FrNS3 (R3m)

This crystal was modelled from FrNO3 (R3m; itself a constructed crystal) by replacing O by S.

How was it computed?
We optimised the atoms and lattice with plane-wave PBEsol in our DFT code, keeping the symmetry. For comparison we relaxed it with the machine-learned potential PET-MAD-S 1.6, r2SCAN (VASP) and mBEEF (VASP).

Computing times, on virtual CPUs of a shared Intel Xeon server
Method | k-points | One run
PBEsol (our DFT code) | 8×8×8 | 2.2 min on 1 CPU
r2SCAN (VASP) | 8×8×8 | not given
mBEEF (VASP) | 8×8×8 | not given
r2SCAN (our DFT code) | 8×8×8 | 2 min on 1 CPU
HSE06 (our DFT code) | 8×8×8 | 3.7 min on 8 CPUs
HSE12 (our DFT code) | 8×8×8 | 3.2 min on 8 CPUs
PET-MAD-S 1.6 | n/a | under 1 s on 1 CPU
One run is the wall time to compute the 5-atom cell from scratch, at fixed geometry with those k-points, plus any analysis of its bands, orbitals and charges, which differs between methods.

The cell's proportions changed by 42% as it relaxed. The formation energy's elemental references include the S8 molecule. mBEEF is a meta-GGA that was fitted to molecules, solids and adsorption together. mBEEF typically makes a semiconductor's gap 0.5 eV too narrow. The density of states is a broadened average over interpolated bands, and can be 20% or more from the value at the Fermi level itself.

Where are the atoms?
data_FrNS3
_symmetry_space_group_name_H-M 'R3m'
_symmetry_Int_Tables_number 160
_cell_length_a 7.235
_cell_length_b 7.235
_cell_length_c 9.298
_cell_angle_alpha 90
_cell_angle_beta 90
_cell_angle_gamma 120
loop_
_atom_site_label
_atom_site_fract_x
_atom_site_fract_y
_atom_site_fract_z
N1 0 0 0.4365
S1 0.0656 0.5328 0.099
Fr1 0 0 0.0734

What is known of its stability?
At 0 K, PBEsol finds almost no stiffness against one strain, though the hybrid HSE06 in our DFT code finds no imaginary vibration at the zone centre.

What does the calculation predict?
Band gap (eV): PBEsol gives 0.00, mBEEF gives 0.23
Formation energy (eV/atom): PBEsol gives −0.025, r2SCAN gives −0.084, mBEEF gives −0.091
Volume per atom (Å³): PBEsol gives 28.10, PET-MAD-S 1.6 gives 30.37, r2SCAN gives 30.28, mBEEF gives 33.45
Bulk modulus (GPa): PET-MAD-S 1.6 gives 13
Density of states within 0.4 eV of E_F (states/eV per atom): PBEsol gives 0.36

It has no band gap in PBEsol, and the states at the Fermi level are mainly S p. LDA in the program VASP disagrees on the volume per atom, giving 25.31 Å³.